Relaxed structures: InOCl on ZrSe3

In the stack, the two sheets are strained by up to about 3% to share a cell.

The stack (Cl20In20O20Se42Zr14), relaxed in r2SCAN+rVV10:
116
Lattice="9.099 0 0 -2.331 15.8368 0 0 0 29.269" pbc="T T F"
Se 8.644 0.896 7.02
Se 4.287 1.287 7.003
Se 5.711 3.158 7.02
Se 1.356 3.549 7.003
Se 2.779 5.421 7.022
Se 7.522 5.809 7.004
Se -0.154 7.683 7.021
Se 4.589 8.073 7.002
Se 6.013 9.944 7.02
Se 1.656 10.336 7.003
Se 3.08 12.208 7.02
Se -1.277 12.598 7
Se 0.146 14.471 7.021
Se 4.89 14.86 7.003
Zr 6.46 1.084 8.659
Zr 3.529 3.347 8.66
Zr 0.596 5.609 8.662
Zr 6.761 7.87 8.66
Zr 3.828 10.134 8.658
Zr 0.895 12.398 8.658
Zr -2.036 14.659 8.659
Se 1.91 1.084 9.588
Se 8.079 3.346 9.592
Se 5.146 5.606 9.593
Se 2.211 7.868 9.59
Se -0.72 10.13 9.584
Se 5.45 12.394 9.578
Se 2.511 14.658 9.58
Se 4.992 2.212 10.655
Se 2.059 4.473 10.659
Se -0.874 6.736 10.66
Se 5.292 8.996 10.654
Se 2.357 11.261 10.652
Se -0.573 13.525 10.655
Se 5.596 15.787 10.655
Zr 0.446 2.212 11.589
Zr 6.61 4.473 11.592
Zr 3.672 6.733 11.588
Zr 0.737 8.995 11.584
Zr 6.91 11.257 11.575
Zr 3.979 13.522 11.568
Zr 1.045 15.785 11.579
Se 1.196 0.135 13.23
Se 2.622 2.006 13.247
Se 7.363 2.389 13.223
Se 4.426 4.659 13.232
Se 5.843 6.537 13.247
Se 1.495 6.93 13.244
Se 2.912 8.809 13.221
Se 7.654 9.189 13.227
Se -0.018 11.059 13.238
Se 4.714 11.444 13.182
Se 6.15 13.308 13.232
Se 1.798 13.718 13.213
Se 3.233 15.583 13.208
Se -0.321 4.268 13.265
Cl 0.978 1.76 16.645
Cl 6.207 3.343 16.643
Cl 2.341 4.916 16.636
Cl 7.574 6.507 16.64
Cl 4.84 0.177 16.655
Cl 3.701 8.081 16.651
Cl -0.164 9.665 16.652
Cl 5.054 11.255 16.66
Cl 1.173 12.832 16.653
Cl 6.4 14.433 16.652
In 0.309 0.173 18.48
In 5.535 1.756 18.479
In 1.663 3.338 18.474
In 6.892 4.923 18.474
In 3.016 6.501 18.474
In -0.856 8.087 18.478
In 4.37 9.67 18.484
In 0.497 11.254 18.482
In 5.727 12.842 18.483
In 1.85 14.421 18.481
O 7.471 0.963 19.062
O 3.599 2.546 19.063
O -0.273 4.129 19.061
O 4.954 5.713 19.061
O 1.082 7.296 19.062
O 6.308 8.88 19.063
O 2.435 10.463 19.065
O -1.438 12.048 19.064
O 3.788 13.632 19.062
O -0.085 15.215 19.063
O 4.86 0.17 19.865
O 0.988 1.754 19.862
O 6.213 3.339 19.86
O 2.341 4.921 19.859
O 7.567 6.504 19.862
O 3.694 8.086 19.863
O -0.178 9.671 19.865
O 5.048 11.256 19.867
O 1.176 12.84 19.866
O 6.401 14.424 19.867
In 2.924 0.963 20.446
In 8.149 2.546 20.445
In 4.277 4.129 20.445
In 0.406 5.713 20.445
In 5.629 7.296 20.446
In 1.759 8.879 20.447
In 6.984 10.463 20.447
In 3.112 12.047 20.448
In -0.759 13.632 20.448
In 4.463 15.215 20.447
Cl 7.474 0.962 22.276
Cl 3.6 2.546 22.276
Cl -0.274 4.13 22.275
Cl 4.955 5.711 22.276
Cl 1.081 7.296 22.276
Cl 6.308 8.879 22.276
Cl 2.434 10.463 22.276
Cl -1.44 12.048 22.276
Cl 3.789 13.63 22.277
Cl -0.084 15.215 22.276
